Relaxed structures from a DFT study of a C dangling bond (backed by three Si) near the interface of nitrided SiO2 on 4H-SiC(11-20)

They can include metastable forms and reference structures, such as a clean host or a free molecule. Learned potentials proposed many of the starting structures, and made any amorphous part.

A periodic cell (C136H7N24O120Si214, charge -1), relaxed in HSE06:
501
Lattice="10.6618 10.0772 0 -10.6618 10.0772 0 0.2082 1.0451 27.3764" pbc="T T T"
Si -8.03 10.245 0.618
Si 2.632 10.246 0.617
C -7.941 12.207 0.583
C 2.721 12.207 0.582
Si 0.948 2.881 0.659
Si -0.71 5.387 0.697
Si -4.463 7.815 0.731
Si 6.199 7.815 0.731
C -4.361 9.689 0.719
C 6.302 9.689 0.719
Si -2.65 10.481 0.743
Si 8.012 10.481 0.744
Si 0.948 12.959 0.658
Si -0.711 15.464 0.696
Si 4.59 5.282 0.801
Si 0.939 7.842 0.789
Si -4.401 12.929 0.805
Si 6.261 12.929 0.805
Si 4.59 15.36 0.801
Si 0.938 17.919 0.789
N -4.452 4.602 0.918
N 0.873 4.642 0.87
N -6.033 7.033 0.927
N 4.629 7.033 0.927
N -0.646 7.134 0.918
N -9.656 9.603 0.871
N 1.006 9.603 0.87
N -2.817 12.227 0.931
N 7.845 12.227 0.932
N -4.452 14.679 0.918
N 0.873 14.719 0.87
N -0.647 17.212 0.918
C 0.038 2.126 2.147
C -1.729 4.666 2.135
C -7.043 9.656 2.14
C 3.618 9.656 2.139
C 0.037 12.203 2.146
C -1.729 14.743 2.135
Si 0.075 0.237 2.187
Si -1.754 2.775 2.193
C 3.58 4.639 2.236
Si -3.498 5.282 2.215
Si 1.817 5.271 2.219
C -3.454 7.169 2.165
C 1.878 7.151 2.232
C 7.208 7.169 2.166
Si -7.013 7.749 2.224
Si 3.649 7.749 2.224
Si -1.679 7.796 2.196
C -1.7 9.699 2.166
C 8.962 9.699 2.167
Si -5.287 10.338 2.216
Si 0.075 10.314 2.186
Si 5.375 10.338 2.216
Si -7.083 12.819 2.219
Si 3.579 12.819 2.218
Si -1.754 12.853 2.192
C 3.58 14.716 2.235
Si 1.817 15.348 2.219
Si -3.499 15.359 2.215
C 1.878 17.228 2.232
Si -1.679 17.873 2.196
C -5.32 12.22 2.262
C 5.342 12.22 2.262
Si 0.915 2.75 3.735
Si -0.841 5.281 3.736
Si -4.362 7.796 3.743
Si 6.3 7.796 3.744
C -4.376 9.688 3.738
C 0.937 9.685 3.749
C 6.287 9.688 3.738
Si -7.944 10.293 3.722
Si -2.594 10.324 3.744
Si 2.718 10.293 3.72
Si 8.068 10.324 3.744
C -7.972 12.192 3.737
C 2.689 12.192 3.736
Si 0.915 12.827 3.734
Si -0.841 15.358 3.736
C 0.933 4.642 3.758
C -4.378 4.659 3.77
Si 4.494 5.272 3.774
C -6.142 7.173 3.777
C -0.829 7.182 3.759
C 4.52 7.173 3.776
Si 0.959 7.792 3.765
C -9.724 9.685 3.75
C -2.601 12.226 3.76
C 8.061 12.226 3.761
Si -4.392 12.842 3.775
Si 6.269 12.842 3.776
C -4.378 14.736 3.77
C 0.933 14.72 3.758
Si 4.494 15.349 3.774
C -0.829 17.259 3.759
Si 0.958 17.869 3.765
Si 0.059 0.237 5.292
C 0.047 2.131 5.282
Si -1.725 2.759 5.299
C -1.724 4.649 5.278
C 3.603 4.638 5.296
Si -3.497 5.281 5.299
Si 1.827 5.271 5.294
C -3.484 7.175 5.281
C 1.844 7.168 5.292
C 7.178 7.175 5.281
Si -7.041 7.794 5.299
Si -1.711 7.798 5.293
Si 3.621 7.795 5.299
C -7.048 9.684 5.269
C -1.718 9.687 5.281
C 3.614 9.684 5.265
C 8.945 9.687 5.282
Si -5.269 10.314 5.28
Si 0.059 10.315 5.291
Si 5.393 10.314 5.28
C -5.284 12.209 5.295
C 0.047 12.208 5.28
C 5.378 12.209 5.295
Si -7.064 12.826 5.284
Si -1.725 12.837 5.298
Si 3.597 12.825 5.283
C -1.724 14.726 5.278
C 3.603 14.715 5.296
Si 1.827 15.348 5.293
Si -3.498 15.359 5.299
C 1.844 17.245 5.293
Si -1.711 17.876 5.294
Si 0.939 2.755 6.822
C -4.388 4.647 6.829
C 0.941 4.643 6.825
Si -0.831 5.278 6.821
Si 4.496 5.276 6.831
C -6.155 7.17 6.83
C -0.823 7.172 6.822
C 4.506 7.171 6.829
Si -4.38 7.797 6.817
Si 0.952 7.795 6.826
Si 6.281 7.797 6.818
C -9.715 9.683 6.829
C -4.385 9.685 6.814
C 0.946 9.684 6.826
C 6.277 9.685 6.813
Si -7.941 10.315 6.819
Si -2.608 10.318 6.822
Si 2.722 10.314 6.815
Si 8.053 10.318 6.823
C -7.948 12.207 6.823
C -2.617 12.212 6.829
C 2.714 12.208 6.82
C 8.046 12.212 6.831
Si -4.393 12.836 6.828
Si 0.939 12.831 6.821
Si 6.268 12.835 6.83
C -4.388 14.725 6.829
C 0.941 14.72 6.825
Si -0.831 15.356 6.821
Si 4.497 15.351 6.831
C -0.823 17.249 6.822
Si 0.952 17.872 6.826
C -3.488 7.172 8.343
C 1.842 7.171 8.349
C 7.174 7.173 8.344
C 3.609 9.687 8.346
Si -5.274 10.318 8.35
C 0.05 2.13 8.357
Si -1.727 2.755 8.37
C -1.723 4.644 8.355
C 3.606 4.645 8.36
Si -3.497 5.278 8.362
Si 1.831 5.277 8.361
Si -7.045 7.795 8.365
Si -1.713 7.795 8.355
Si 3.617 7.799 8.367
C -7.051 9.686 8.355
C -1.718 9.684 8.353
C 8.945 9.685 8.356
Si 0.059 10.314 8.372
Si 5.385 10.317 8.352
C -5.283 12.211 8.353
C 0.05 12.207 8.354
C 5.378 12.211 8.354
Si -7.058 12.835 8.366
Si -1.725 12.833 8.368
Si 3.602 12.832 8.367
C -1.723 14.722 8.355
C 3.606 14.722 8.359
Si -3.497 15.358 8.362
Si 1.831 15.352 8.36
C 1.843 17.247 8.35
Si -1.714 17.873 8.356
Si 0.058 20.392 8.373
Si 0.932 2.752 9.9
C -4.388 4.647 9.892
C 0.939 4.64 9.89
Si -0.836 5.272 9.896
Si 4.499 5.283 9.895
C -6.147 7.174 9.897
C -0.818 7.167 9.879
C 4.513 7.176 9.896
Si -4.372 7.797 9.879
Si 0.961 7.794 9.888
Si 6.287 7.8 9.882
C -9.711 9.682 9.916
C -4.381 9.686 9.873
C 0.947 9.682 9.911
C 6.279 9.687 9.874
Si -7.938 10.313 9.904
Si -2.604 10.316 9.895
Si 2.726 10.311 9.903
Si 8.054 10.315 9.898
C -7.951 12.208 9.906
C -2.62 12.21 9.902
C 2.71 12.209 9.902
C 8.042 12.209 9.904
Si -4.395 12.839 9.886
Si 0.934 12.826 9.899
Si 6.263 12.834 9.892
C -4.389 14.726 9.892
C 0.938 14.717 9.889
Si -0.837 15.349 9.896
Si 4.5 15.353 9.894
C -0.818 17.245 9.881
Si 0.958 17.869 9.886
C 0.042 2.126 11.43
C -1.737 4.637 11.435
C 3.62 4.653 11.424
Si -3.51 5.28 11.432
Si 1.837 5.271 11.421
C -3.479 7.178 11.401
C 1.855 7.173 11.4
C 7.182 7.18 11.403
Si -7.027 7.793 11.441
Si -1.691 7.797 11.415
C -7.047 9.692 11.443
C -1.718 9.689 11.427
C 3.604 9.699 11.426
C 8.947 9.69 11.431
Si -5.261 10.321 11.405
Si 5.391 10.313 11.416
C -5.281 12.222 11.411
C 0.041 12.201 11.427
C 5.38 12.219 11.414
Si -7.069 12.843 11.448
C -1.738 14.714 11.434
C 3.62 14.728 11.422
Si 1.837 15.338 11.42
Si -3.511 15.364 11.431
C 1.855 17.247 11.401
Si -1.697 17.876 11.415
Si -1.745 2.742 11.457
Si 3.637 7.809 11.45
Si 0.066 10.303 11.473
Si -1.739 12.819 11.453
Si 3.589 12.829 11.456
Si 0.056 20.383 11.469
Si -0.813 5.283 12.943
C -0.765 7.167 12.936
C -4.363 9.689 12.94
C 6.304 9.694 12.942
Si -0.815 15.357 12.942
C -0.766 17.244 12.937
Si 0.891 2.722 12.995
C 0.934 4.624 12.962
Si 4.482 5.301 12.986
C -6.102 7.167 13.002
C 4.553 7.167 13.004
Si -4.337 7.793 12.958
Si 1.008 7.793 12.96
Si 6.31 7.805 12.961
Si -7.954 10.335 12.988
Si -2.582 10.295 12.996
Si 8.063 10.294 13
C -7.997 12.218 13.022
C -2.642 12.2 13.024
C 2.665 12.218 13.02
C 8.019 12.201 13.027
Si -4.41 12.847 12.965
Si 0.898 12.787 12.994
Si 6.24 12.832 12.979
C -4.395 14.733 13.003
C 0.93 14.697 12.958
C 6.267 14.732 13.004
Si 4.48 15.356 12.986
Si 1 17.861 12.955
C 0.953 9.676 13.061
Si 2.737 10.317 13.05
C 0.955 19.751 13.065
N -3.33 7.136 14.248
N 2.023 7.112 14.214
N -5.442 12.215 14.233
N 5.216 12.216 14.245
N -3.329 17.211 14.246
N 2.02 17.178 14.214
N -0.087 2.001 14.302
N 3.491 4.621 14.29
N -1.646 9.575 14.326
N 9.018 9.574 14.328
N -0.087 12.077 14.301
N 3.49 14.696 14.291
Si -3.416 5.38 14.444
Si 1.893 5.39 14.388
Si -1.718 7.816 14.408
Si 5.273 10.425 14.369
Si -5.314 10.456 14.352
Si -7.02 12.954 14.446
Si 1.888 15.441 14.385
Si -3.418 15.46 14.444
Si -1.725 17.891 14.409
Si -1.669 2.764 14.515
C -1.66 4.667 14.528
Si -7.071 7.819 14.459
Si 3.582 7.909 14.475
C -7.009 9.685 14.46
C 3.646 9.698 14.457
Si -0.047 10.324 14.55
Si -1.662 12.839 14.514
Si 3.635 12.927 14.46
C -1.661 14.743 14.526
Si -0.065 20.406 14.547
H -7.519 10.041 15.364
O -4.326 10.121 15.577
O 6.341 10.122 15.556
O 0.922 5.163 15.702
O -1.02 7.111 15.721
O 0.919 15.239 15.702
O -1.016 17.188 15.719
O -4.194 4.954 15.795
H -2.243 12.349 15.782
H 8.423 12.35 15.787
O -4.192 15.018 15.793
Si -0.674 5.507 15.889
O -6.493 7.334 15.898
O 4.192 7.306 15.873
Si -0.678 15.582 15.888
O -7.515 12.597 15.976
O 3.123 12.65 15.993
O 0.397 9.911 16.087
O 0.439 19.992 16.074
O 4.152 4.675 17.1
Si 6.37 10.024 17.131
O 4.157 14.786 17.123
Si -4.283 10.02 17.157
Si -4.934 15.139 17.203
Si 5.739 15.142 17.211
O -1.106 5.077 17.391
Si -6.034 7.601 17.417
Si 4.621 7.606 17.39
Si -7.328 13.397 17.389
Si 3.331 13.426 17.402
O -1.11 15.153 17.39
O -5.545 9.127 17.615
O 5.136 9.115 17.621
O -2.916 9.334 17.603
O 7.753 9.358 17.584
Si 0.531 9.993 17.706
Si 0.523 20.054 17.705
O -4.826 6.58 17.753
O 5.815 6.567 17.755
O -4.256 11.492 17.77
O 6.392 11.495 17.757
O 0.404 1.443 18.134
O 1.905 3.571 18.07
O 0.415 11.542 18.121
O 1.909 13.686 18.099
O -4.266 14.085 18.225
O 6.41 14.087 18.225
O -8.727 9.42 18.267
O 1.93 9.439 18.292
O 3.41 7.343 18.432
O -6.445 12.583 18.487
O 4.217 12.612 18.498
O 3.423 17.415 18.46
O -0.598 9.189 18.568
O -0.602 19.242 18.553
Si -4.84 12.655 18.693
Si 5.824 12.656 18.688
Si 0.944 2.671 19.007
Si -0.785 5.034 18.968
Si -2.144 9.304 19.011
Si 8.508 9.301 18.995
Si 0.948 12.762 19.009
Si -0.791 15.112 18.967
O 0.443 6.037 19.32
Si -7.927 8.502 19.336
Si 2.741 8.501 19.328
O 0.431 16.125 19.317
O -0.347 3.546 19.418
O -0.35 13.628 19.425
O -2.76 8.045 19.814
O -2.771 18.117 19.793
O -2.038 5.51 19.886
O -2.416 10.608 19.944
O 8.257 10.6 19.942
O -2.047 15.586 19.885
O -6.735 9.31 20.065
O 3.941 9.294 20.062
O -4.37 12.428 20.207
O 6.304 12.425 20.199
O -8.868 12.267 20.293
O 1.789 12.27 20.296
O 1.802 7.887 20.502
O 1.784 17.977 20.502
Si 0.67 6.778 20.742
Si 0.653 16.862 20.741
Si -2.218 6.872 20.763
Si -2.233 16.951 20.753
Si 7.195 11.303 20.945
Si -3.475 11.307 20.952
O -0.75 7.393 21.234
O -0.767 17.476 21.231
O -4.537 10.177 21.449
O 6.132 10.175 21.446
Si -6.114 9.79 21.469
Si 4.554 9.787 21.462
O -6.939 11.119 21.834
O 3.727 11.117 21.819
Si -8.323 11.926 21.756
Si 2.343 11.923 21.753
O 1.034 5.705 21.907
O 1.024 15.79 21.902
O -3.186 6.626 22.026
O -3.199 16.707 22.018
O -2.629 12.064 22.112
O 8.04 12.062 22.107
O -6.351 8.603 22.539
O 4.312 8.609 22.542
O -9.494 11.067 22.486
O 1.174 11.064 22.486
O -8.002 13.245 22.642
O 2.667 13.241 22.643
O -0.986 4.124 22.664
O -0.99 14.203 22.666
O -3.666 14.315 22.948
O 6.999 14.311 22.948
Si -2.346 3.285 23.037
Si -2.35 13.366 23.041
Si 0.18 5.159 23.172
Si 0.178 15.239 23.17
Si -3.816 5.813 23.288
Si -3.82 15.894 23.286
O -5.35 6.327 23.55
O 5.308 6.329 23.552
Si -5.722 7.899 23.843
Si 4.939 7.903 23.843
O -0.473 6.369 23.992
O -0.471 16.449 23.994
O -4.271 8.543 24.075
O 6.392 8.542 24.076
Si -9.644 10.857 24.079
Si 1.019 10.858 24.079
Si 2.32 3.398 24.205
O 1.205 4.545 24.248
Si 2.322 13.474 24.203
O 1.209 14.623 24.24
O -0.53 10.741 24.45
O -8.764 9.6 24.539
O 1.894 9.6 24.543
O 10.133 10.736 24.453
O -2.1 12.864 24.566
O 8.566 12.861 24.563
O -2.965 5.999 24.664
O -2.964 16.08 24.659
O -9.012 12.145 24.828
O 1.649 12.147 24.828
O -3.103 10.524 25.031
O 7.559 10.524 25.034
Si -1.56 6.667 25.126
O -6.664 8.238 25.129
O 3.998 8.24 25.131
O -1.777 8.264 25.064
O -7.065 13.829 25.112
O 3.597 13.83 25.112
Si -1.56 16.745 25.126
O -1.776 18.343 25.065
Si -3.231 8.937 25.215
Si 7.431 8.937 25.216
Si -1.777 11.42 25.202
Si 8.886 11.419 25.203
Si -7.819 9.182 25.778
Si 2.842 9.182 25.779
O -1.123 6.134 26.591
O -3.755 8.407 26.639
O 6.907 8.406 26.64
O -7.276 10.494 26.628
O 3.386 10.495 26.628
Si -6.62 14.072 26.642
Si 4.042 14.072 26.642
O -1.126 16.211 26.591
H 0.419 3.619 26.797
O 1.888 8.376 26.808
O -1.505 11.414 26.788
O 9.157 11.415 26.789
H 0.419 13.697 26.796
O 1.887 18.454 26.806
O 4.114 5.619 26.869
O -5.07 13.552 26.852
O 5.592 13.552 26.852
O 4.115 15.697 26.869
H -4.691 11.079 27.206
H 5.971 11.078 27.205
